Relaxed point defects in Y2TiO5 (Pnma)

Each is one defect in a periodic cell, named by the atoms that it adds and removes. Nearby atoms may have rearranged, and its site needn't be the most stable one. Unless it was free, the lattice is the bulk crystal's, which may come from another functional.

One interstitial P atom (O60PTi12Y24, charge +5), loosely relaxed in r2SCAN:
97
Lattice="10.3399 0 0 0 11.0615 0 0 0 11.2424" pbc="T T T"
O 2.425 0.944 0.471
O 2.271 4.614 0.47
O 2.246 8.315 0.479
Y 3.659 10.017 0.512
Y 3.631 2.913 0.625
Y 3.757 6.468 0.625
O 5.087 8.323 1.143
O 7.657 1.003 1.23
Ti 8.514 2.82 1.22
O 5.08 4.634 1.16
O 7.896 4.638 1.225
Ti 8.551 6.476 1.274
O 7.932 8.355 1.266
Ti 8.483 10.2 1.297
O 10.273 2.769 1.546
O 10.269 6.48 1.727
O 10.222 10.196 1.766
O 4.629 0.407 2.226
Y 1.037 1.003 2.343
Y 1.109 4.619 2.467
O 2.478 6.42 2.518
Y 1.125 8.285 2.526
O 2.591 10.189 2.637
O 2.473 2.755 2.68
O 7.808 2.857 3.002
O 7.695 6.489 2.969
Y 6.411 8.301 2.992
O 7.604 10.212 3.003
Y 6.391 4.672 3.069
Y 6.572 1.11 3.23
P 3.771 10.847 3.35
O 5.084 6.569 3.794
O 5.163 2.889 3.866
O 4.738 9.872 4.079
Ti 3.352 6.388 4.154
O 3.194 0.808 4.309
Ti 3.438 2.878 4.292
O 2.625 8.204 4.26
O 0.078 0.953 4.36
O 10.284 4.609 4.408
O 2.729 4.659 4.44
O 10.253 8.301 4.482
Y 8.911 6.441 4.922
Y 8.977 10.169 4.9
Y 8.98 2.822 4.974
O 7.588 0.962 5.11
O 7.497 4.634 5.099
O 7.487 8.347 5.061
Ti 3.928 8.722 5.514
O 2.866 2.684 6.05
O 3.262 6.896 6.072
Y 1.436 0.889 6.209
O 2.897 9.947 6.221
Y 1.329 4.511 6.285
Y 1.134 8.258 6.443
O 0.09 10.192 6.746
O 0.112 2.72 6.759
O 0.066 6.363 6.75
Ti 7.015 0.96 6.936
O 7.628 2.79 6.891
Ti 6.955 4.628 6.923
O 7.56 6.509 6.878
Ti 7.016 8.369 6.865
O 7.677 10.177 6.854
O 5.18 8.539 7.013
O 5.23 4.586 7.387
O 5.299 0.939 7.455
Y 3.983 2.776 8.122
O 2.641 4.657 8.129
O 2.639 0.934 8.175
Y 4.023 6.417 8.18
O 2.793 8.304 8.282
Y 3.995 10.246 8.285
O 7.905 0.943 8.59
O 7.798 4.631 8.613
O 7.752 8.359 8.614
Y 9.191 2.814 8.693
Y 9.079 6.467 8.692
Y 9.189 10.159 8.698
O 0.134 8.276 9.133
O 0.05 4.659 9.42
O 0.06 0.957 9.53
Ti 1.787 8.27 9.845
Ti 1.788 0.971 9.889
O 2.405 2.814 9.892
Ti 1.766 4.645 9.855
O 2.437 6.447 9.938
O 2.355 10.156 9.915
O 5.253 6.506 10.042
O 5.18 2.681 10.178
O 5.225 10.248 10.162
Y 6.682 0.97 10.372
Y 6.555 4.637 10.552
Y 6.601 8.324 10.589
O 8.019 2.803 10.656
O 8.019 6.504 10.708
O 8.063 10.189 10.71

One interstitial P atom (O60PTi12Y24, charge -2, atomic moments summing to 0.6 μB), loosely relaxed in r2SCAN:
97
Lattice="10.3399 0 0 0 11.0615 0 0 0 11.2424" pbc="T T T"
P 0.285 10.136 0.03
O 2.447 0.943 0.502
O 2.348 4.609 0.5
O 2.449 8.277 0.501
Y 3.764 2.766 0.63
Y 3.765 6.453 0.63
Y 3.841 10.141 0.655
O 5.164 0.939 1.191
O 5.134 4.609 1.193
O 5.163 8.282 1.191
O 7.964 0.924 1.321
Ti 8.566 2.763 1.337
O 7.923 4.611 1.295
Ti 8.565 6.457 1.337
O 7.961 8.295 1.322
Ti 8.621 10.139 1.363
O 10.303 2.776 1.733
O 10.302 6.445 1.735
Y 1.179 0.895 2.527
Y 1.224 4.61 2.523
Y 1.179 8.324 2.528
O 2.537 2.765 2.6
O 2.537 6.456 2.6
O 2.545 10.141 2.574
O 10.077 10.141 2.696
O 7.685 2.775 3.026
O 7.685 6.445 3.027
O 7.547 10.141 3.013
Y 6.364 0.922 3.127
Y 6.364 4.61 3.113
Y 6.364 8.298 3.127
O 5.107 2.768 3.914
O 5.106 6.452 3.914
O 5.085 10.14 3.941
O 2.74 0.916 4.344
Ti 3.366 2.747 4.306
O 2.751 4.61 4.338
Ti 3.365 6.473 4.307
O 2.739 8.304 4.344
Ti 3.35 10.14 4.322
O 10.286 4.61 4.402
O 0.006 1.081 4.521
O 0.005 8.14 4.523
Y 9.051 10.142 4.757
Y 8.947 2.789 4.972
Y 8.946 6.431 4.973
O 7.551 0.917 5.113
O 7.468 4.61 5.12
O 7.551 8.304 5.114
O 2.841 2.758 6.138
O 2.84 6.463 6.139
O 2.818 10.14 6.147
Y 1.416 4.61 6.256
Y 1.366 0.944 6.376
Y 1.363 8.275 6.382
O 0.015 10.143 6.701
O 0.046 2.871 6.781
O 0.044 6.347 6.781
Ti 6.989 0.915 6.932
O 7.61 2.776 6.905
Ti 6.949 4.61 6.949
O 7.609 6.444 6.905
Ti 6.989 8.306 6.932
O 7.534 10.142 6.936
O 5.248 0.965 7.311
O 5.248 8.256 7.311
O 5.215 4.61 7.352
Y 4.072 10.141 8.104
O 2.729 0.896 8.247
Y 3.957 2.759 8.162
O 2.646 4.609 8.225
Y 3.958 6.46 8.161
O 2.733 8.323 8.248
O 7.818 0.936 8.652
Y 9.152 2.78 8.69
O 7.778 4.61 8.659
Y 9.152 6.441 8.69
O 7.819 8.285 8.651
Y 9.168 10.142 8.678
O 0.176 1.011 9.014
O 0.18 8.211 9.002
O 0.039 4.611 9.531
Ti 1.773 0.816 9.93
Ti 1.78 4.609 9.917
Ti 1.773 8.402 9.929
O 2.704 10.14 9.911
O 2.378 2.749 9.955
O 2.378 6.469 9.955
O 5.33 10.141 10.048
O 5.234 2.779 10.067
O 5.234 6.441 10.067
Y 6.616 0.912 10.614
Y 6.589 4.61 10.609
Y 6.616 8.308 10.613
O 8.045 2.763 10.751
O 8.046 6.459 10.75
O 7.964 10.14 10.761

One interstitial P atom (O60PTi12Y24, atomic moments summing to 0.6 μB), loosely relaxed in r2SCAN:
97
Lattice="10.3399 0 0 0 11.0615 0 0 0 11.2424" pbc="T T T"
O 2.326 0.926 0.509
O 2.326 4.605 0.509
Y 3.746 2.765 0.648
O 2.586 8.297 0.574
Y 3.824 6.42 0.686
Y 3.824 10.173 0.687
O 5.128 0.958 1.197
O 5.127 4.573 1.197
O 5.177 8.296 1.206
O 7.928 0.925 1.31
Ti 8.557 2.765 1.339
O 7.929 4.604 1.311
Ti 8.531 6.457 1.333
O 7.87 8.296 1.328
Ti 8.534 10.135 1.334
O 10.293 2.765 1.743
O 10.26 6.44 1.831
O 10.262 10.154 1.833
Y 1.198 0.927 2.531
Y 1.197 4.605 2.53
Y 1.244 8.297 2.527
O 2.535 2.766 2.605
O 2.528 6.438 2.611
O 2.529 10.155 2.611
O 7.704 2.765 3.04
O 7.684 6.449 3.031
O 7.684 10.143 3.031
Y 6.374 0.93 3.117
Y 6.375 4.6 3.117
Y 6.362 8.296 3.127
O 5.122 2.765 3.915
O 5.113 6.439 3.892
O 5.114 10.152 3.893
O 2.744 0.928 4.342
Ti 3.384 2.766 4.307
O 2.743 4.603 4.342
Ti 3.379 6.446 4.307
O 2.765 8.296 4.337
Ti 3.379 10.147 4.307
O 10.315 8.296 4.447
O 10.287 0.941 4.451
O 10.286 4.591 4.451
Y 8.94 2.766 4.98
Y 8.955 6.457 4.955
Y 8.955 10.136 4.954
O 7.502 0.918 5.119
O 7.502 4.614 5.119
O 7.521 8.296 5.134
O 2.827 2.766 6.131
O 2.823 6.45 6.125
O 2.824 10.143 6.125
Y 1.398 0.924 6.274
Y 1.398 4.607 6.274
Y 1.4 8.297 6.311
O 0.045 2.766 6.822
O 0.024 6.42 6.795
O 0.024 10.173 6.793
Ti 6.93 0.939 6.928
O 7.588 2.765 6.898
Ti 6.931 4.592 6.929
O 7.564 6.438 6.91
Ti 6.963 8.296 6.948
O 7.564 10.154 6.91
O 5.197 0.94 7.327
O 5.198 4.59 7.328
O 5.232 8.296 7.345
Y 3.946 2.765 8.141
Y 3.969 6.456 8.136
Y 3.969 10.137 8.136
O 2.629 0.911 8.231
O 2.629 4.62 8.231
O 2.69 8.296 8.198
O 7.776 0.955 8.64
O 7.777 4.576 8.64
O 7.823 8.296 8.648
Y 9.138 2.765 8.738
Y 9.065 6.388 8.669
Y 9.065 10.205 8.666
O 0.138 8.302 9.135
O 0.04 0.9 9.51
O 0.04 4.63 9.51
Ti 1.78 0.918 9.928
O 2.384 2.766 9.95
Ti 1.781 4.614 9.928
O 2.459 6.447 9.989
Ti 1.959 8.297 10.031
O 2.46 10.146 9.989
O 5.195 2.763 10.058
O 5.215 6.445 10.065
O 5.218 10.147 10.065
Y 6.561 0.94 10.611
Y 6.558 4.588 10.611
Y 6.56 8.295 10.607
O 7.923 6.405 10.749
O 7.934 10.183 10.748
O 8.007 2.765 10.754
P 10.128 8.283 10.806

One interstitial P atom (O60PTi12Y24, charge +2, atomic moments summing to 0.7 μB), loosely relaxed in r2SCAN:
97
Lattice="10.3399 0 0 0 11.0615 0 0 0 11.2424" pbc="T T T"
P 0.416 10.382 0.254
O 1.352 0.58 0.465
O 2.382 4.621 0.51
O 2.362 8.32 0.514
Y 3.785 6.462 0.638
Y 3.921 2.909 0.715
Y 3.888 10.05 0.689
O 4.972 0.935 1.144
O 5.173 4.649 1.193
O 5.13 8.294 1.191
O 7.81 0.916 1.276
Ti 8.551 2.778 1.341
O 7.97 4.616 1.305
Ti 8.584 6.462 1.335
O 7.895 8.311 1.281
Ti 8.389 10.154 1.277
O 10.266 2.759 1.838
O 10.32 6.472 1.755
O 10.286 10.019 1.789
Y 1.209 4.609 2.514
O 2.56 2.73 2.557
O 2.59 6.428 2.603
Y 1.289 8.211 2.612
O 2.491 10.188 2.602
Y 1.201 1.013 2.739
O 7.686 2.753 3.024
O 7.733 6.472 3.027
O 7.691 10.149 3.03
Y 6.347 0.935 3.137
Y 6.416 4.63 3.133
Y 6.381 8.28 3.145
O 5.1 10.146 3.842
O 5.129 2.787 3.864
O 5.158 6.44 3.928
Ti 3.408 2.784 4.315
O 2.756 4.597 4.311
Ti 3.424 6.431 4.324
O 2.8 8.283 4.335
Ti 3.375 10.144 4.305
O 2.749 0.945 4.386
O 10.316 4.609 4.434
O 10.265 0.909 4.492
O 10.323 8.3 4.453
Y 8.938 2.786 4.972
Y 8.982 6.449 4.973
Y 8.928 10.122 5.005
O 7.494 0.919 5.117
O 7.531 4.615 5.119
O 7.518 8.295 5.126
O 2.894 2.795 6.128
O 2.872 6.434 6.14
O 2.852 10.129 6.123
Y 1.385 0.924 6.313
Y 1.421 4.603 6.273
Y 1.42 8.29 6.301
O 0.071 2.799 6.766
O 0.091 6.433 6.793
O 0.053 10.11 6.791
Ti 7.001 0.928 6.95
O 7.606 2.777 6.911
Ti 6.989 4.63 6.942
O 7.642 6.45 6.904
O 7.598 10.131 6.929
Ti 6.984 8.272 6.953
O 5.249 4.641 7.338
O 5.281 0.935 7.388
O 5.252 8.262 7.374
O 2.758 0.962 8.118
Y 4.085 2.801 8.106
Y 3.978 6.445 8.149
Y 4.063 10.129 8.107
O 2.693 8.332 8.249
O 2.678 4.542 8.283
O 7.834 4.621 8.645
O 7.839 8.272 8.648
O 7.844 0.928 8.658
Y 9.148 2.783 8.69
Y 9.193 6.441 8.712
Y 9.132 10.122 8.696
O 0.174 0.942 9.119
O 0.112 8.262 9.367
O 0.091 4.579 9.524
Ti 1.846 0.973 9.696
Ti 1.815 4.614 9.943
Ti 1.812 8.34 9.907
O 2.387 6.467 9.955
O 2.562 10.247 9.954
O 2.489 2.657 10.123
O 5.274 2.832 10.068
O 5.229 6.427 10.066
O 5.238 10.109 10.066
Y 6.536 0.951 10.54
Y 6.651 4.633 10.587
Y 6.568 8.248 10.552
O 8.066 2.753 10.747
O 8.065 6.461 10.75
O 7.864 10.129 10.725

One interstitial P atom (O60PTi12Y24, charge +4, atomic moments summing to 0.9 μB), loosely relaxed in r2SCAN:
97
Lattice="10.3399 0 0 0 11.0615 0 0 0 11.2424" pbc="T T T"
O 2.42 0.945 0.473
O 2.277 4.603 0.47
O 2.274 8.317 0.481
Y 3.675 10.026 0.498
Y 3.64 2.907 0.625
Y 3.764 6.47 0.625
O 5.097 8.326 1.13
O 7.633 1.011 1.221
Ti 8.501 2.82 1.218
O 5.081 4.638 1.164
O 7.891 4.641 1.227
Ti 8.546 6.483 1.267
O 7.934 8.364 1.258
Ti 8.478 10.206 1.284
O 10.258 2.761 1.55
O 10.267 6.47 1.697
O 10.222 10.209 1.719
O 4.609 0.423 2.214
Y 1.03 0.997 2.349
Y 1.108 4.62 2.469
O 2.47 6.4 2.488
Y 1.132 8.272 2.518
O 2.571 10.18 2.619
O 2.461 2.751 2.659
O 7.803 2.859 3.006
O 7.698 6.497 2.969
Y 6.41 8.314 2.996
O 7.613 10.224 3.001
Y 6.391 4.684 3.074
Y 6.558 1.113 3.228
P 3.754 10.834 3.339
O 5.153 2.9 3.848
O 5.083 6.616 3.799
O 4.72 9.858 4.042
Ti 3.34 6.41 4.147
O 3.173 0.816 4.281
Ti 3.425 2.889 4.276
O 2.555 8.152 4.279
O 0.078 0.951 4.368
O 2.707 4.649 4.398
O 10.274 4.624 4.411
O 10.196 8.315 4.417
Y 8.906 6.458 4.933
Y 8.964 10.164 4.916
Y 8.989 2.828 4.98
O 7.576 0.971 5.114
O 7.487 4.64 5.106
O 7.463 8.349 5.07
Ti 4.03 8.639 5.556
O 2.881 2.688 6.043
O 3.261 6.773 6.075
Y 1.491 0.839 6.197
O 2.971 10.002 6.222
Y 1.354 4.551 6.277
Y 1.261 8.29 6.269
O 0.098 6.423 6.739
O 0.097 10.163 6.74
O 0.13 2.745 6.753
Ti 7.018 0.961 6.945
O 7.638 2.796 6.899
Ti 6.965 4.631 6.937
O 7.582 6.508 6.886
Ti 6.996 8.356 6.889
O 7.653 10.178 6.864
O 5.181 8.436 7.194
O 5.248 4.584 7.427
O 5.314 0.948 7.494
Y 3.978 2.778 8.129
O 2.639 4.645 8.139
O 2.631 0.949 8.182
Y 4.003 6.431 8.184
O 2.695 8.289 8.248
Y 3.953 10.228 8.257
O 7.927 0.945 8.587
O 7.822 4.639 8.618
O 7.781 8.359 8.613
Y 9.214 2.82 8.683
Y 9.114 6.481 8.689
Y 9.212 10.15 8.696
O 0.054 4.664 9.428
O 0.059 8.282 9.367
O 0.059 0.961 9.542
Ti 1.79 0.97 9.892
O 2.406 2.812 9.9
Ti 1.772 4.646 9.859
O 2.437 6.445 9.949
Ti 1.767 8.27 9.864
O 2.351 10.154 9.911
O 5.253 6.504 10.045
O 5.227 10.246 10.144
O 5.185 2.692 10.175
Y 6.673 0.97 10.355
O 8.023 2.806 10.648
Y 6.556 4.645 10.55
Y 6.601 8.327 10.582
O 8.01 6.5 10.704
O 8.052 10.203 10.7

One interstitial Co atom (CoO60Ti12Y24, charge +3, atomic moments summing to 1.9 μB), loosely relaxed in r2SCAN:
97
Lattice="10.3399 0 0 0 11.0615 0 0 0 11.2424" pbc="T T T"
O 2.322 0.928 0.508
O 2.323 4.602 0.509
O 2.343 8.296 0.502
Y 3.758 2.765 0.671
Y 3.745 6.402 0.686
Y 3.745 10.191 0.686
O 5.162 8.297 1.095
O 8.106 8.296 1.14
O 5.126 0.936 1.185
O 5.126 4.595 1.185
O 7.925 0.906 1.266
Ti 8.573 2.765 1.331
O 7.926 4.625 1.267
Ti 8.597 6.353 1.444
Ti 8.597 10.239 1.443
O 10.297 2.765 1.743
O 10.302 6.421 1.871
O 10.302 10.172 1.873
Y 1.224 0.948 2.551
O 2.561 2.766 2.608
Y 1.223 4.583 2.551
O 2.539 6.445 2.601
Y 1.233 8.296 2.57
O 2.539 10.147 2.601
O 7.702 2.765 3.002
O 7.671 6.535 3.023
O 7.671 10.057 3.022
Y 6.345 0.932 3.124
Y 6.345 4.598 3.123
Y 6.244 8.296 3.153
O 5.146 2.765 3.896
O 5.117 6.438 3.876
O 5.117 10.154 3.876
O 2.762 0.928 4.338
Ti 3.409 2.765 4.305
O 2.762 4.603 4.338
Ti 3.385 6.434 4.297
O 2.776 8.296 4.32
Ti 3.385 10.158 4.297
O 10.277 4.604 4.45
O 10.278 0.926 4.45
O 10.28 8.296 4.456
Y 8.942 2.765 4.974
Y 8.949 6.458 4.968
Y 8.948 10.134 4.968
O 7.491 0.895 5.125
O 7.49 4.636 5.124
O 7.405 8.296 5.172
O 2.859 2.765 6.122
O 2.87 6.458 6.119
O 2.87 10.133 6.119
Y 1.443 8.296 6.234
Y 1.416 0.947 6.255
Y 1.416 4.585 6.254
O 0.047 2.766 6.796
O 0.105 6.453 6.758
O 0.105 10.139 6.757
Ti 6.955 0.927 6.945
O 7.57 2.765 6.916
Ti 6.955 4.604 6.945
O 7.649 6.469 6.947
O 7.649 10.123 6.947
Ti 7.029 8.296 7.016
O 5.228 0.914 7.36
O 5.228 4.617 7.36
O 5.366 8.295 7.739
Y 3.973 2.766 8.119
Y 3.925 6.416 8.114
Y 3.926 10.176 8.113
O 2.634 0.935 8.215
O 2.633 4.595 8.215
O 2.634 8.296 8.225
Y 9.233 6.326 8.589
Y 9.234 10.267 8.589
O 7.807 0.918 8.665
Y 9.146 2.766 8.726
O 7.806 4.613 8.665
O 7.967 8.296 8.775
O 0.069 0.959 9.485
O 0.069 4.573 9.486
O 0.023 8.294 9.6
Ti 1.801 0.945 9.921
Ti 1.801 4.586 9.921
Ti 1.833 8.296 9.946
O 2.467 2.765 9.959
O 2.415 6.45 9.957
O 2.414 10.142 9.956
O 5.26 2.765 10.069
O 5.198 6.365 10.061
O 5.198 10.226 10.061
Y 6.157 8.296 10.285
Y 6.539 0.978 10.581
Y 6.54 4.552 10.581
O 8.3 6.547 10.739
Co 8.827 8.296 10.727
O 8.304 10.046 10.738
O 8.008 2.765 10.76

One interstitial Co atom (CoO60Ti12Y24, charge +1, atomic moments summing to 1.9 μB), loosely relaxed in r2SCAN:
97
Lattice="10.3399 0 0 0 11.0615 0 0 0 11.2424" pbc="T T T"
O 2.315 0.922 0.493
O 2.314 4.608 0.492
O 2.332 8.296 0.495
Y 3.756 2.766 0.639
Y 3.752 6.432 0.659
Y 3.754 10.158 0.658
O 5.104 0.921 1.178
O 5.105 4.61 1.179
O 5.125 8.295 1.166
O 7.894 0.921 1.277
Ti 8.546 2.765 1.328
O 7.894 4.61 1.276
O 7.961 8.296 1.338
Ti 8.544 6.401 1.404
Ti 8.544 10.191 1.404
O 10.277 2.765 1.749
O 10.279 6.417 1.814
O 10.28 10.175 1.813
Y 1.209 0.935 2.529
Y 1.209 4.596 2.528
Y 1.202 8.296 2.534
O 2.544 2.765 2.592
O 2.527 6.452 2.593
O 2.528 10.14 2.592
O 7.692 2.765 3.018
Y 6.341 0.936 3.12
Y 6.341 4.594 3.12
O 7.661 6.439 3.059
Y 6.349 8.296 3.13
O 7.662 10.153 3.059
O 5.117 2.765 3.905
O 5.107 6.455 3.885
O 5.107 10.137 3.885
O 2.749 0.923 4.326
Ti 3.379 2.765 4.299
O 2.749 4.608 4.326
Ti 3.374 6.45 4.295
O 2.741 8.296 4.323
Ti 3.374 10.143 4.295
O 10.281 0.926 4.449
O 10.282 4.604 4.448
O 10.285 8.296 4.44
Y 8.936 2.766 4.979
Y 8.933 6.451 4.973
Y 8.934 10.14 4.973
O 7.489 0.935 5.122
O 7.488 4.596 5.122
O 7.495 8.296 5.125
O 2.839 2.765 6.12
O 2.838 6.453 6.118
O 2.838 10.139 6.118
Y 1.406 0.934 6.261
Y 1.406 4.596 6.261
Y 1.406 8.297 6.252
O 0.048 2.765 6.81
O 0.057 6.449 6.788
O 0.056 10.144 6.789
Ti 6.945 0.935 6.939
O 7.594 2.765 6.929
Ti 6.945 4.596 6.939
O 7.582 6.438 6.905
Ti 6.965 8.296 6.946
O 7.582 10.154 6.905
O 5.212 0.931 7.346
O 5.212 4.6 7.346
O 5.24 8.296 7.408
Y 3.962 2.766 8.128
Y 3.972 6.44 8.117
Y 3.972 10.152 8.116
O 2.638 0.921 8.211
O 2.637 4.61 8.211
O 2.654 8.296 8.202
O 7.843 8.296 8.621
O 7.798 0.918 8.655
Y 9.138 2.766 8.733
O 7.797 4.613 8.655
Y 9.126 6.412 8.651
Y 9.125 10.179 8.651
O 0.052 0.913 9.487
O 0.051 4.618 9.488
O 0.082 8.296 9.512
Ti 1.787 0.923 9.908
O 2.418 2.765 9.94
Ti 1.786 4.608 9.908
O 2.448 6.452 9.943
Ti 1.854 8.296 9.91
O 2.448 10.14 9.943
O 5.231 2.764 10.06
O 5.239 6.437 10.064
O 5.238 10.157 10.062
Y 6.463 8.299 10.543
Y 6.569 0.942 10.594
Y 6.568 4.587 10.593
O 8.02 2.765 10.746
O 8.084 6.546 10.752
O 8.086 10.047 10.751
Co 9.273 8.296 11.053

One interstitial Co atom (CoO60Ti12Y24, charge -1), loosely relaxed in r2SCAN:
97
Lattice="10.3399 0 0 0 11.0615 0 0 0 11.2424" pbc="T T T"
Co 0.999 10.14 0.106
O 2.329 4.61 0.522
O 2.362 0.937 0.569
Y 3.751 2.767 0.649
Y 3.75 6.454 0.648
O 2.361 8.284 0.569
Y 3.841 10.141 0.713
O 5.156 0.933 1.201
O 5.124 4.61 1.195
O 5.155 8.287 1.201
Ti 8.632 10.14 1.217
O 7.973 0.915 1.259
Ti 8.584 2.764 1.315
O 7.941 4.61 1.295
Ti 8.582 6.455 1.314
O 7.97 8.304 1.259
O 10.318 2.767 1.742
O 10.316 6.454 1.742
O 0.059 10.14 1.727
Y 1.23 4.61 2.534
Y 1.26 0.957 2.586
O 2.568 2.782 2.639
O 2.568 6.437 2.638
Y 1.26 8.263 2.587
O 2.562 10.141 2.659
O 7.71 2.757 3.003
O 7.71 6.463 3.003
O 7.791 10.14 2.993
Y 6.43 0.9 3.102
Y 6.38 4.609 3.102
Y 6.429 8.32 3.103
O 5.152 2.757 3.925
O 5.151 6.462 3.925
O 5.152 10.141 3.899
Ti 3.419 2.763 4.343
Ti 3.418 6.457 4.343
Ti 3.411 10.14 4.349
O 2.78 0.928 4.378
O 2.783 4.61 4.371
O 10.291 4.61 4.402
O 2.78 8.292 4.377
O 10.304 0.929 4.463
O 10.304 8.29 4.464
Y 8.937 2.774 4.963
Y 8.937 6.445 4.964
Y 8.948 10.14 4.988
O 7.518 0.916 5.12
O 7.498 4.61 5.102
O 7.517 8.303 5.121
O 2.843 2.758 6.159
O 2.842 6.463 6.16
O 2.836 10.14 6.154
Y 1.402 4.61 6.261
Y 1.378 0.927 6.36
Y 1.377 8.293 6.359
O 0.032 2.83 6.739
O 0.032 6.39 6.739
O 0.051 10.141 6.787
O 7.566 2.77 6.886
Ti 6.915 4.61 6.926
O 7.565 6.449 6.886
O 7.59 10.141 6.916
Ti 6.955 0.91 6.955
Ti 6.954 8.31 6.955
O 5.182 4.61 7.328
O 5.22 0.92 7.358
O 5.218 8.301 7.357
Y 3.941 2.755 8.175
O 2.625 4.611 8.232
Y 3.941 6.465 8.174
Y 3.977 10.141 8.161
O 2.679 0.887 8.268
O 2.678 8.333 8.268
O 7.724 4.61 8.637
O 7.778 0.931 8.651
Y 9.097 2.794 8.664
Y 9.097 6.426 8.663
O 7.778 8.29 8.651
Y 9.225 10.141 8.809
O 0.078 1.068 9.079
O 0.077 8.154 9.076
O 0.023 4.61 9.486
Ti 1.679 0.927 9.935
Ti 1.759 4.61 9.926
Ti 1.677 8.294 9.935
O 2.395 2.781 9.984
O 2.393 6.44 9.984
O 5.221 2.775 10.081
O 5.22 6.445 10.081
O 2.36 10.141 10.06
O 5.191 10.141 10.086
Y 6.574 0.932 10.59
Y 6.58 4.61 10.614
Y 6.574 8.288 10.589
O 8.026 2.774 10.737
O 8.025 6.446 10.736
O 7.928 10.14 10.696

One interstitial Co atom (CoO60Ti12Y24, atomic moments summing to 1.1 μB), loosely relaxed in r2SCAN:
97
Lattice="10.3399 0 0 0 11.0615 0 0 0 11.2424" pbc="T T T"
Co 0.987 9.976 0.161
O 2.395 0.953 0.535
O 2.33 4.616 0.512
O 2.303 8.349 0.529
Y 3.756 6.467 0.647
Y 3.776 2.788 0.652
Y 3.848 10.161 0.702
O 5.16 0.934 1.194
O 5.123 4.635 1.191
O 5.12 8.302 1.192
O 7.955 0.914 1.281
Ti 8.578 2.762 1.326
O 7.945 4.611 1.301
Ti 8.571 6.452 1.325
O 7.92 8.294 1.286
Ti 8.548 10.127 1.285
O 10.317 2.763 1.734
O 10.32 10.188 1.74
O 10.305 6.463 1.757
Y 1.221 4.615 2.527
Y 1.26 0.975 2.577
O 2.564 2.791 2.622
O 2.558 6.455 2.618
Y 1.24 8.265 2.597
O 2.527 10.145 2.636
O 7.719 2.762 3.02
O 7.71 6.456 3.02
O 7.736 10.135 3.016
Y 6.406 0.92 3.114
Y 6.385 4.613 3.106
Y 6.393 8.297 3.116
O 5.15 2.771 3.906
O 5.141 6.458 3.923
O 5.127 10.139 3.867
O 2.785 0.937 4.349
Ti 3.417 2.78 4.325
Ti 3.406 6.456 4.332
Ti 3.395 10.14 4.321
O 10.309 0.927 4.439
O 2.775 4.619 4.351
O 10.291 4.589 4.419
O 2.763 8.294 4.365
O 10.297 8.305 4.464
Y 8.947 2.759 4.981
Y 8.943 6.447 4.972
Y 8.944 10.144 4.994
O 7.512 0.914 5.124
O 7.511 4.602 5.114
O 7.512 8.301 5.121
O 2.858 2.767 6.14
O 2.841 6.459 6.147
O 2.834 10.147 6.135
Y 1.405 0.935 6.286
Y 1.411 4.607 6.26
Y 1.373 8.284 6.336
O 0.035 6.379 6.75
O 0.055 2.783 6.795
O 0.058 10.177 6.795
O 7.588 2.761 6.904
Ti 6.938 4.598 6.935
O 7.569 6.442 6.901
Ti 6.956 8.298 6.945
O 7.599 10.136 6.922
Ti 6.966 0.917 6.953
O 5.204 4.606 7.337
O 5.221 8.308 7.341
O 5.229 0.924 7.364
Y 3.973 6.459 8.146
Y 3.982 10.147 8.142
O 2.657 0.915 8.239
Y 3.969 2.771 8.151
O 2.638 4.616 8.225
O 2.696 8.324 8.221
O 7.806 0.919 8.649
O 7.762 4.59 8.645
Y 9.127 2.768 8.711
Y 9.102 6.423 8.673
O 7.773 8.289 8.653
Y 9.167 10.116 8.738
O 0.081 8.17 9.064
O 0.045 0.989 9.435
O 0.043 4.609 9.49
Ti 1.771 0.958 9.928
Ti 1.778 4.614 9.92
Ti 1.707 8.256 9.86
O 2.43 2.789 9.962
O 2.423 6.445 9.972
O 2.329 10.153 9.999
O 5.232 2.778 10.076
O 5.228 6.454 10.07
O 5.194 10.148 10.085
Y 6.59 0.94 10.592
Y 6.588 4.616 10.615
Y 6.575 8.279 10.593
O 8.035 6.453 10.741
O 7.965 10.137 10.724
O 8.021 2.773 10.75
